Relaxed point defects in MgS (Fm-3m)

Each is one defect in a periodic cell, named by the atoms that it adds and removes. Nearby atoms may have rearranged, and its site needn't be the most stable one. Unless it was free, the lattice is the bulk crystal's, which may come from another functional.

Te in place of one S atom (Mg64S63Te), relaxed in r2SCAN:
128
Lattice="-10.4061 0 10.4061 0 10.4061 10.4061 -10.4061 10.4061 0" pbc="T T T"
S -2.639 2.602 2.6
Mg -0.155 2.601 2.602
S -5.204 5.202 2.601
S -7.804 7.767 2.601
Mg -7.805 10.251 2.601
S -10.432 10.38 2.601
S -5.204 2.601 5.201
Mg -10.409 5.207 5.206
S -7.804 5.202 5.201
Mg -5.199 5.206 5.206
S -2.603 5.204 5.205
Mg -13.007 7.804 5.208
S -10.407 7.803 5.204
Mg -7.804 7.8 5.219
S -5.201 7.803 5.204
Mg -2.601 7.805 5.208
Mg -15.606 10.403 5.206
S -13.009 10.405 5.204
Mg -10.402 10.41 5.199
S -7.804 10.38 5.228
Mg -13.012 13.008 5.219
S -10.433 13.008 5.229
Mg -7.805 13.007 5.358
S -7.805 2.602 7.766
Mg -13.007 5.208 7.804
S -10.407 5.204 7.802
Mg -7.804 5.22 7.8
S -5.201 5.205 7.802
Mg -2.601 5.209 7.804
Mg -15.604 7.804 7.805
S -13.007 7.804 7.804
Mg -10.411 7.804 7.804
S -7.804 7.805 7.804
Mg -5.198 7.805 7.804
S -2.601 7.805 7.804
Mg -0.005 7.805 7.804
S -15.607 10.405 7.802
Mg -13.007 10.401 7.804
S -10.407 10.405 7.806
Mg -7.804 10.389 7.808
S -5.201 10.405 7.806
Mg -2.601 10.401 7.804
Mg -15.592 13.008 7.8
S -13.007 13.008 7.804
Mg -10.422 13.008 7.809
S -7.803 13.008 7.842
S -10.407 15.611 7.806
Mg -7.804 2.601 10.251
S -10.431 2.601 10.381
Mg -15.605 5.207 10.402
S -13.009 5.205 10.405
Mg -10.402 5.2 10.409
S -7.804 5.228 10.38
S -15.607 7.803 10.404
Mg -13.007 7.805 10.4
S -10.407 7.806 10.404
Mg -7.804 7.808 10.389
S -5.201 7.806 10.404
Mg -2.601 7.805 10.4
Mg -20.808 10.409 10.409
S -18.21 10.38 10.38
Mg -15.612 10.41 10.409
S -13.005 10.405 10.404
Mg -10.409 10.403 10.402
S -7.804 10.407 10.407
Mg -5.199 10.403 10.402
S -2.603 10.405 10.405
S -15.582 13.008 10.379
Mg -13.003 13.008 10.389
S -10.404 13.008 10.407
Mg -7.804 13.007 10.415
S -5.204 13.008 10.407
Mg -15.612 15.606 10.409
S -13.006 15.611 10.404
Mg -10.409 15.612 10.402
S -7.804 15.608 10.407
S -10.407 18.209 10.404
Mg -13.011 5.22 13.008
S -10.432 5.229 13.007
Mg -7.804 5.358 13.007
Mg -15.592 7.8 13.008
S -13.007 7.805 13.007
Mg -10.423 7.808 13.007
S -7.804 7.842 13.007
S -15.583 10.38 13.007
Mg -13.003 10.389 13.007
S -10.404 10.407 13.007
Mg -7.804 10.416 13.007
S -5.204 10.407 13.007
Te -18.21 13.008 13.008
Mg -15.454 13.008 13.007
S -12.969 13.008 13.008
Mg -10.396 13.008 13.007
S -7.804 13.008 13.007
Mg -5.213 13.008 13.008
S -15.583 15.635 13.007
Mg -13.003 15.626 13.007
S -10.404 15.608 13.007
Mg -7.804 15.599 13.007
Mg -15.592 18.215 13.007
S -13.007 18.211 13.007
Mg -10.422 18.206 13.007
Mg -13.012 20.796 13.007
S -10.407 7.806 15.61
Mg -15.612 10.409 15.605
S -13.006 10.404 15.61
Mg -10.409 10.403 15.612
S -7.804 10.407 15.608
S -15.584 13.007 15.634
Mg -13.004 13.007 15.626
S -10.404 13.008 15.608
Mg -7.804 13.008 15.599
Mg -20.808 15.606 15.605
S -18.211 15.635 15.635
Mg -15.612 15.606 15.605
S -13.005 15.611 15.61
Mg -18.21 18.215 15.625
S -15.607 18.213 15.611
S -10.407 10.405 18.209
Mg -15.592 13.007 18.214
S -13.007 13.008 18.21
Mg -10.423 13.008 18.207
Mg -18.211 15.626 18.215
S -15.607 15.611 18.212
S -18.21 18.211 18.21
Mg -18.21 20.795 18.206
Mg -13.011 13.008 20.794
Mg -18.211 18.207 20.795

Te in place of one S atom (Mg64S63Te, charge +2), relaxed in r2SCAN:
128
Lattice="-10.4061 0 10.4061 0 10.4061 10.4061 -10.4061 10.4061 0" pbc="T T T"
Mg -5.206 5.207 0.003
Mg -0.242 2.603 2.515
S -2.68 2.602 2.589
S -5.21 5.201 2.601
Mg -2.63 5.22 2.592
S -7.803 7.766 2.602
Mg -5.189 7.789 2.606
Mg -7.802 10.22 2.602
S -10.422 10.401 2.594
S -5.216 2.601 5.192
Mg -2.637 2.602 5.188
Mg -10.402 5.207 5.2
S -7.805 5.201 5.197
Mg -5.209 5.197 5.198
S -2.597 5.187 5.2
Mg -13.006 7.811 5.206
S -10.404 7.815 5.201
Mg -7.799 7.79 5.217
S -5.2 7.791 5.206
Mg -2.601 7.798 5.206
S -13.003 10.423 5.2
Mg -10.402 10.399 5.2
S -7.797 10.4 5.218
Mg -5.183 10.39 5.223
S -10.356 13.008 5.151
Mg -7.716 13.009 5.438
S -7.818 2.601 7.73
Mg -5.219 2.601 7.772
Mg -13.007 5.213 7.805
S -10.409 5.213 7.796
Mg -7.814 5.22 7.779
S -5.206 5.186 7.81
Mg -2.602 5.206 7.805
Mg -15.606 7.811 7.806
S -13.007 7.821 7.805
Mg -10.408 7.811 7.804
S -7.804 7.805 7.805
Mg -5.201 7.798 7.806
S -2.602 7.788 7.805
S -15.612 10.422 7.809
Mg -13.007 10.403 7.804
S -10.403 10.423 7.8
Mg -7.795 10.389 7.83
S -5.2 10.397 7.813
Mg -2.602 10.396 7.805
S -13.007 13.007 7.805
Mg -10.389 13.008 7.837
Mg -5.171 13.008 7.842
S -10.403 15.593 7.8
Mg -7.795 15.625 7.831
Mg -10.408 18.204 7.804
S -7.791 13.008 7.879
Mg -7.893 2.601 10.171
S -10.458 2.601 10.356
S -13.017 5.212 10.404
Mg -10.426 5.219 10.386
S -7.811 5.209 10.391
Mg -5.207 5.21 10.41
S -15.61 7.814 10.408
Mg -13.008 7.811 10.404
S -10.409 7.818 10.403
Mg -7.81 7.819 10.392
S -5.205 7.795 10.408
S -18.217 10.398 10.389
Mg -15.612 10.399 10.41
S -13.011 10.423 10.409
Mg -10.399 10.412 10.411
S -7.803 10.408 10.412
Mg -5.206 10.403 10.409
S -2.61 10.397 10.404
Mg -0.02 10.39 10.387
Mg -12.972 13.007 10.422
S -10.393 13.007 10.417
Mg -7.801 13.008 10.438
S -5.215 13.008 10.418
Mg -2.641 13.008 10.375
S -13.012 15.592 10.409
Mg -10.4 15.603 10.412
S -7.804 15.607 10.412
Mg -13.009 18.204 10.403
S -10.41 18.197 10.403
Mg -7.809 18.196 10.393
S -15.659 13.008 10.458
S -10.422 5.208 13.001
Mg -7.807 5.389 13.008
S -13.007 7.804 13.008
Mg -10.419 7.82 13.003
S -7.805 7.842 13.007
Mg -5.192 7.82 13.012
S -15.592 10.401 13.015
Mg -12.979 10.389 13.017
S -10.399 10.408 13.008
Mg -7.805 10.418 13.008
S -5.21 10.408 13.007
Mg -2.631 10.391 12.998
Te -18.212 13.007 13.008
S -12.929 13.007 13.021
Mg -10.372 13.008 13.01
S -7.804 13.007 13.008
Mg -5.236 13.008 13.005
S -15.593 15.614 13.015
Mg -12.978 15.625 13.017
S -10.398 15.607 13.008
Mg -7.804 15.597 13.008
S -13.007 18.211 13.008
Mg -10.417 18.195 13.003
Mg -15.368 13.006 13.095
Mg -10.402 5.21 15.606
S -10.405 7.795 15.607
S -12.998 10.397 15.612
Mg -10.403 10.403 15.606
S -7.805 10.408 15.603
Mg -5.209 10.412 15.604
Mg -12.968 13.008 15.641
S -10.393 13.008 15.598
Mg -7.807 13.008 15.578
S -18.203 15.617 15.626
Mg -15.589 15.625 15.629
S -12.998 15.619 15.611
Mg -18.206 18.226 15.622
S -15.605 18.225 15.612
S -15.557 13.008 15.659
S -10.409 10.397 18.203
Mg -7.814 10.389 18.185
S -13.007 13.008 18.211
Mg -10.437 13.008 18.173
S -15.606 15.619 18.22
S -18.21 18.21 18.211

Te in place of one S atom (Mg64S63Te, charge +1, atomic moments summing to 0.7 μB), relaxed in r2SCAN:
128
Lattice="-10.4061 0 10.4061 0 10.4061 10.4061 -10.4061 10.4061 0" pbc="T T T"
Mg -0.223 2.602 2.535
S -2.668 2.602 2.59
S -5.212 5.201 2.601
Mg -2.622 5.221 2.597
S -7.803 7.762 2.602
Mg -5.188 7.794 2.605
Mg -7.805 10.224 2.602
S -10.427 10.394 2.594
Mg -5.204 0.003 5.202
S -5.211 2.602 5.198
Mg -2.625 2.601 5.197
Mg -10.404 5.208 5.202
S -7.804 5.201 5.198
Mg -5.203 5.201 5.203
S -2.598 5.192 5.202
Mg -13.006 7.808 5.208
S -10.404 7.81 5.201
Mg -7.801 7.794 5.218
S -5.2 7.795 5.207
Mg -2.599 7.8 5.207
S -13.005 10.416 5.202
Mg -10.401 10.402 5.199
S -7.797 10.396 5.222
Mg -5.191 10.394 5.214
S -10.374 13.008 5.169
Mg -7.738 13.007 5.422
S -7.815 2.602 7.738
Mg -5.209 2.601 7.785
Mg -13.008 5.21 7.805
S -10.408 5.207 7.798
Mg -7.81 5.221 7.787
S -5.205 5.193 7.808
Mg -2.602 5.21 7.805
Mg -15.605 7.807 7.807
S -13.007 7.811 7.805
Mg -10.41 7.807 7.802
S -7.805 7.805 7.805
Mg -5.199 7.801 7.807
S -2.602 7.798 7.805
Mg -0.004 7.801 7.802
S -15.611 10.416 7.807
Mg -13.008 10.399 7.805
S -10.405 10.415 7.802
Mg -7.8 10.388 7.822
S -5.202 10.401 7.81
Mg -2.602 10.399 7.805
S -13.007 13.007 7.804
Mg -10.398 13.007 7.827
Mg -5.174 13.007 7.832
S -10.405 15.599 7.802
S -7.792 13.007 7.87
Mg -7.874 2.601 10.187
S -10.451 2.601 10.363
Mg -15.609 5.208 10.407
S -13.013 5.207 10.405
Mg -10.416 5.214 10.394
S -7.81 5.213 10.388
Mg -5.206 5.207 10.411
S -15.612 7.81 10.408
Mg -13.011 7.808 10.402
S -10.41 7.814 10.403
Mg -7.809 7.815 10.392
S -5.206 7.799 10.409
Mg -2.605 7.8 10.402
S -18.216 10.394 10.387
Mg -15.612 10.402 10.411
S -13.007 10.417 10.409
Mg -10.403 10.408 10.407
S -7.802 10.408 10.411
Mg -5.203 10.401 10.406
S -2.606 10.401 10.405
Mg -0.01 10.394 10.394
S -15.647 13.008 10.442
Mg -12.99 13.007 10.411
S -10.405 13.007 10.415
Mg -7.808 13.007 10.43
S -5.215 13.008 10.415
Mg -2.632 13.007 10.377
S -13.007 15.598 10.409
Mg -10.403 15.607 10.407
S -7.802 15.607 10.411
S -10.411 18.201 10.403
Mg -7.809 18.199 10.392
S -10.426 5.214 13.001
Mg -7.807 5.384 13.008
S -13.006 7.805 13.008
Mg -10.42 7.817 13.004
S -7.804 7.846 13.008
S -15.593 10.397 13.015
Mg -12.991 10.388 13.013
S -10.404 10.409 13.008
Mg -7.808 10.417 13.008
S -5.212 10.407 13.007
Mg -2.623 10.389 13.003
Te -18.207 13.007 13.009
S -12.934 13.007 13.017
Mg -10.376 13.007 13.01
S -7.801 13.007 13.007
Mg -5.227 13.007 13.008
S -15.593 15.617 13.015
Mg -12.991 15.627 13.013
S -10.404 15.605 13.008
Mg -7.808 15.598 13.007
Mg -15.595 18.22 13.012
S -13.006 18.211 13.008
Mg -10.418 18.197 13.004
Mg -15.383 13.007 13.074
Mg -10.401 5.208 15.605
S -10.404 7.8 15.607
S -13 10.401 15.611
Mg -10.404 10.401 15.608
S -7.804 10.407 15.604
S -15.569 13.008 15.65
Mg -12.98 13.007 15.638
S -10.398 13.008 15.601
Mg -7.806 13.007 15.584
S -18.203 15.619 15.628
Mg -15.597 15.621 15.62
S -13 15.613 15.611
Mg -18.207 18.221 15.624
S -15.606 18.221 15.613
S -10.408 10.401 18.204
Mg -7.81 10.388 18.193
S -13.006 13.007 18.211
Mg -10.434 13.007 18.182
Mg -18.207 15.627 18.228
S -15.608 15.613 18.217
S -18.211 18.211 18.211
